Relaxed structures: R3m KNO3(11-20) on Ibam Ba2ZnSb2(010)

4 cells of KNO3(11-20) on 2 of Ba2ZnSb2(010), with [2-201] along [001]; the film is strained by +1.8% and −4.6% in the plane and +1.7% along its normal. The learned potential PET-MAD placed the film on the substrate, for up to three pairs of terminations. DFT then relaxed up to 6 Å on each side of the interface, with the rest of the substrate held and the rest of the film rigid, and the same atoms of each slab alone.

The interface (32 Ba, 28 K, 28 N, 84 O, 32 Sb and 16 Zn atoms), relaxed in r2SCAN+rVV10:
220
Lattice="6.9684 0 0 0 14.4095 0 0 0 60.48" pbc="T T F"
Ba 3.49 1.533 7.268
Ba 0.003 5.69 7.266
Ba 3.49 8.738 7.268
Ba 0.003 12.895 7.266
Sb 0.005 2.134 7.613
Sb 3.488 5.096 7.612
Sb 0.005 9.339 7.613
Sb 3.488 12.3 7.612
Zn 1.747 3.612 9.183
Zn 5.229 3.614 9.185
Zn 1.747 10.817 9.183
Zn 5.229 10.819 9.185
Sb 3.49 2.128 10.701
Sb 0.005 5.089 10.702
Sb 3.49 9.333 10.701
Sb 0.005 12.294 10.702
Ba 0.007 1.453 11.111
Ba 3.486 5.762 11.115
Ba 0.007 8.658 11.111
Ba 3.486 12.967 11.115
Ba 3.484 2.139 14.282
Ba 0 5.066 14.282
Ba 3.484 9.344 14.282
Ba 0 12.271 14.282
Sb 0 1.48 14.656
Sb 3.484 5.725 14.656
Sb 0 8.684 14.656
Sb 3.484 12.93 14.656
Zn 1.742 0 16.221
Zn 5.226 0 16.221
Zn 1.742 7.205 16.221
Zn 5.226 7.205 16.221
Sb 3.484 1.48 17.787
Sb 0 5.725 17.787
Sb 3.484 8.684 17.787
Sb 0 12.93 17.787
Ba 0 2.139 18.16
Ba 3.484 5.066 18.16
Ba 0 9.344 18.16
Ba 3.484 12.271 18.16
Ba 3.484 1.464 21.369
Ba 0 5.741 21.369
Ba 3.484 8.668 21.369
Ba 0 12.946 21.369
Sb 0 2.123 21.743
Sb 3.484 5.082 21.743
Sb 0 9.328 21.743
Sb 3.484 12.287 21.743
Zn 1.742 3.602 23.308
Zn 5.226 3.602 23.308
Zn 1.742 10.807 23.308
Zn 5.226 10.807 23.308
Sb 3.484 2.123 24.874
Sb 0 5.082 24.874
Sb 3.484 9.328 24.874
Sb 0 12.287 24.874
Ba 0 1.464 25.247
Ba 3.484 5.741 25.247
Ba 0 8.668 25.247
Ba 3.484 12.946 25.247
Ba 6.888 12.258 28.44
Ba 3.392 2.136 28.462
Ba 0.048 5.093 28.482
Ba 3.548 9.284 28.477
Sb 6.842 1.491 28.797
Sb 3.365 12.904 28.775
Sb 3.561 5.707 28.877
Sb 0.098 8.691 28.867
Zn 5.093 14.39 30.344
Zn 1.579 0.024 30.365
Zn 1.844 7.176 30.455
Zn 5.334 7.207 30.454
Sb 3.31 1.394 31.939
Sb 6.807 12.949 31.917
Sb 0.107 5.748 31.99
Sb 3.672 8.651 32.044
Ba 3.325 12.232 32.117
Ba 6.715 2.109 32.295
Ba 3.537 5.038 32.398
Ba 0.205 9.351 32.377
O 1.825 10.968 34.243
O 5.45 4.014 34.322
O 0.357 1.486 34.92
O 6.782 10.534 34.931
O 3.438 3.557 34.989
O 2.742 6.201 35.064
O 1.428 7.942 35.214
N 0.991 10.88 35.191
N 4.62 3.829 35.27
K 5.782 6.948 35.448
K 2.734 0.343 35.475
N 2.469 7.338 35.523
O 5.306 1.154 35.647
K 0.92 4.045 35.592
N 6.531 0.956 35.75
K 4.12 10.461 35.656
O 3.297 7.875 36.32
O 1.357 11.139 36.368
O 5.006 4.005 36.459
O 0.039 0.246 36.663
O 4.218 12.814 37.114
O 2.454 2.408 37.313
O 0.76 6.072 37.308
O 5.863 9.109 37.284
K 1.535 8.933 38.211
K 6.832 12.526 38.244
N 3.63 13.062 38.201
O 2.502 13.6 38.184
K 4.993 1.735 38.341
O 0.577 2.823 38.32
K 3.319 5.343 38.25
N 1.757 2.398 38.36
N 0.079 5.99 38.374
O 5.837 6.286 38.356
N 5.3 9.386 38.372
O 4.148 9.881 38.371
O 4.193 12.809 39.292
O 2.268 2.016 39.436
O 0.64 5.652 39.435
O 5.919 9.212 39.447
O 6.726 0.282 39.966
O 4.984 3.885 39.966
O 3.242 7.487 39.966
O 1.5 11.089 39.966
N 6.128 0.431 41.065
O 4.939 0.779 41.063
K 0.614 3.488 41.067
N 4.386 4.033 41.065
O 3.197 4.382 41.063
K 5.84 7.091 41.067
N 2.644 7.635 41.065
O 1.455 7.984 41.063
K 4.098 10.693 41.067
N 0.902 11.238 41.065
O 6.682 11.586 41.063
K 2.356 14.296 41.067
O 6.723 0.281 42.166
O 4.981 3.884 42.166
O 3.239 7.486 42.166
O 1.496 11.088 42.166
O 2.371 2.084 42.73
O 0.629 5.686 42.73
O 5.855 9.288 42.73
O 4.113 12.891 42.73
K 4.969 1.687 43.83
N 1.773 2.232 43.828
O 0.584 2.58 43.826
K 3.227 5.29 43.83
N 0.031 5.834 43.828
O 5.811 6.183 43.826
K 1.485 8.892 43.83
N 5.257 9.437 43.828
O 4.068 9.785 43.826
K 6.711 12.494 43.83
N 3.515 13.039 43.828
O 2.326 13.387 43.826
O 2.368 2.082 44.929
O 0.625 5.685 44.929
O 5.852 9.287 44.929
O 4.11 12.889 44.929
O 6.726 0.282 45.493
O 4.984 3.885 45.493
O 3.242 7.487 45.493
O 1.5 11.089 45.493
N 6.128 0.431 46.592
O 4.939 0.779 46.59
K 0.614 3.488 46.594
N 4.386 4.033 46.592
O 3.197 4.382 46.59
K 5.84 7.091 46.594
N 2.644 7.635 46.592
O 1.455 7.984 46.59
K 4.098 10.693 46.594
N 0.902 11.238 46.592
O 6.682 11.586 46.59
K 2.356 14.296 46.594
O 6.723 0.281 47.692
O 4.981 3.884 47.692
O 3.239 7.486 47.692
O 1.496 11.088 47.692
O 2.352 2.027 48.29
O 0.61 5.63 48.29
O 5.837 9.232 48.29
O 4.094 12.834 48.29
K 5.002 1.698 49.405
N 1.776 2.273 49.372
O 0.615 2.731 49.382
K 3.26 5.301 49.405
N 0.034 5.876 49.372
O 5.841 6.333 49.382
K 1.518 8.903 49.405
N 5.261 9.478 49.372
O 4.099 9.936 49.382
K 6.744 12.505 49.405
N 3.518 13.08 49.372
O 2.357 13.538 49.382
O 2.395 2.111 50.452
O 0.653 5.714 50.452
O 5.879 9.316 50.452
O 4.137 12.918 50.452
O 6.793 0.248 51.092
O 5.051 3.851 51.092
O 3.309 7.453 51.092
O 1.567 11.055 51.092
K 2.479 0.029 52.14
N 6.281 0.739 52.134
K 0.737 3.632 52.14
N 4.539 4.341 52.134
K 5.964 7.234 52.14
N 2.797 7.943 52.134
K 4.222 10.836 52.14
N 1.055 11.546 52.134
O 5.046 0.871 52.215
O 3.304 4.474 52.215
O 1.562 8.076 52.215
O 6.788 11.678 52.215
O 0.061 1.125 53.059
O 5.287 4.727 53.059
O 3.545 8.33 53.059
O 1.803 11.932 53.059

The strained slab of R3m KNO3(11-20) alone (28 K, 28 N and 84 O atoms), relaxed in r2SCAN+rVV10:
140
Lattice="6.9684 0 0 0 14.4095 0 0 0 32" pbc="T T F"
O 0.111 1.106 6.815
O 5.337 4.709 6.814
O 3.596 8.312 6.815
O 1.854 11.913 6.815
K 2.511 0.01 7.699
N 6.328 0.717 7.74
O 5.092 0.864 7.662
K 0.769 3.612 7.699
N 4.586 4.318 7.739
O 3.35 4.467 7.661
K 5.995 7.214 7.699
N 2.844 7.921 7.74
O 1.608 8.069 7.662
K 4.253 10.817 7.699
N 1.102 11.524 7.74
O 6.834 11.672 7.662
O 6.839 0.203 8.773
O 5.097 3.805 8.773
O 3.355 7.407 8.773
O 1.613 11.01 8.772
O 2.428 2.086 9.384
O 0.685 5.688 9.384
O 5.912 9.29 9.384
O 4.169 12.893 9.384
K 5.025 1.646 10.44
O 0.642 2.709 10.449
K 3.282 5.248 10.44
O 5.868 6.311 10.448
K 1.54 8.851 10.44
O 4.126 9.913 10.448
K 6.766 12.453 10.44
O 2.383 13.515 10.449
N 1.804 2.248 10.463
N 0.062 5.852 10.463
N 5.289 9.454 10.463
N 3.547 13.058 10.463
O 2.377 2.001 11.55
O 0.635 5.604 11.55
O 5.861 9.206 11.549
O 4.119 12.808 11.55
O 6.754 0.25 12.139
O 5.012 3.853 12.139
O 3.27 7.455 12.139
O 1.528 11.057 12.139
N 6.156 0.399 13.238
O 4.968 0.747 13.236
K 0.642 3.456 13.239
N 4.414 4.001 13.238
O 3.226 4.35 13.236
K 5.868 7.059 13.239
N 2.672 7.603 13.238
O 1.484 7.952 13.236
K 4.126 10.661 13.239
N 0.93 11.206 13.238
O 6.71 11.554 13.236
K 2.384 14.264 13.239
O 6.751 0.249 14.338
O 5.009 3.852 14.338
O 3.267 7.454 14.338
O 1.525 11.056 14.338
O 2.399 2.052 14.902
O 0.657 5.654 14.902
O 5.883 9.256 14.902
O 4.141 12.859 14.902
K 4.997 1.655 16.003
N 1.801 2.2 16.001
O 0.612 2.548 15.999
K 3.255 5.258 16.003
N 0.059 5.802 16.001
O 5.839 6.151 15.999
K 1.513 8.86 16.003
N 5.285 9.405 16.001
O 4.097 9.753 15.999
K 6.739 12.462 16.003
N 3.543 13.007 16.001
O 2.354 13.355 15.999
O 2.396 2.05 17.102
O 0.654 5.653 17.102
O 5.88 9.255 17.102
O 4.138 12.857 17.102
O 6.754 0.25 17.665
O 5.012 3.853 17.665
O 3.27 7.455 17.665
O 1.528 11.057 17.665
N 6.156 0.399 18.764
O 4.968 0.747 18.762
K 0.642 3.456 18.766
N 4.414 4.001 18.764
O 3.226 4.35 18.762
K 5.868 7.059 18.766
N 2.672 7.603 18.764
O 1.484 7.952 18.762
K 4.126 10.661 18.766
N 0.93 11.206 18.764
O 6.71 11.554 18.762
K 2.384 14.264 18.766
O 6.751 0.249 19.865
O 5.009 3.852 19.865
O 3.267 7.454 19.865
O 1.525 11.056 19.865
O 2.381 1.995 20.462
O 0.638 5.598 20.462
O 5.865 9.2 20.462
O 4.123 12.802 20.462
N 1.804 2.241 21.545
N 0.062 5.844 21.545
N 5.289 9.446 21.545
N 3.547 13.048 21.545
K 5.03 1.666 21.578
O 0.643 2.699 21.554
K 3.288 5.269 21.578
O 5.869 6.301 21.554
K 1.546 8.871 21.578
O 4.127 9.904 21.554
K 6.772 12.473 21.578
O 2.385 13.506 21.554
O 2.423 2.079 22.625
O 0.681 5.682 22.625
O 5.907 9.284 22.625
O 4.165 12.886 22.625
O 6.822 0.216 23.264
O 5.079 3.819 23.264
O 3.337 7.421 23.264
O 1.595 11.023 23.264
N 6.309 0.707 24.306
K 0.766 3.6 24.313
N 4.567 4.309 24.306
K 5.992 7.202 24.313
N 2.825 7.911 24.306
K 4.25 10.805 24.313
N 1.083 11.514 24.306
K 2.508 14.407 24.313
O 5.074 0.839 24.388
O 3.332 4.442 24.388
O 1.59 8.044 24.388
O 6.816 11.646 24.388
O 0.089 1.093 25.232
O 5.316 4.695 25.232
O 3.574 8.298 25.232
O 1.831 11.9 25.232
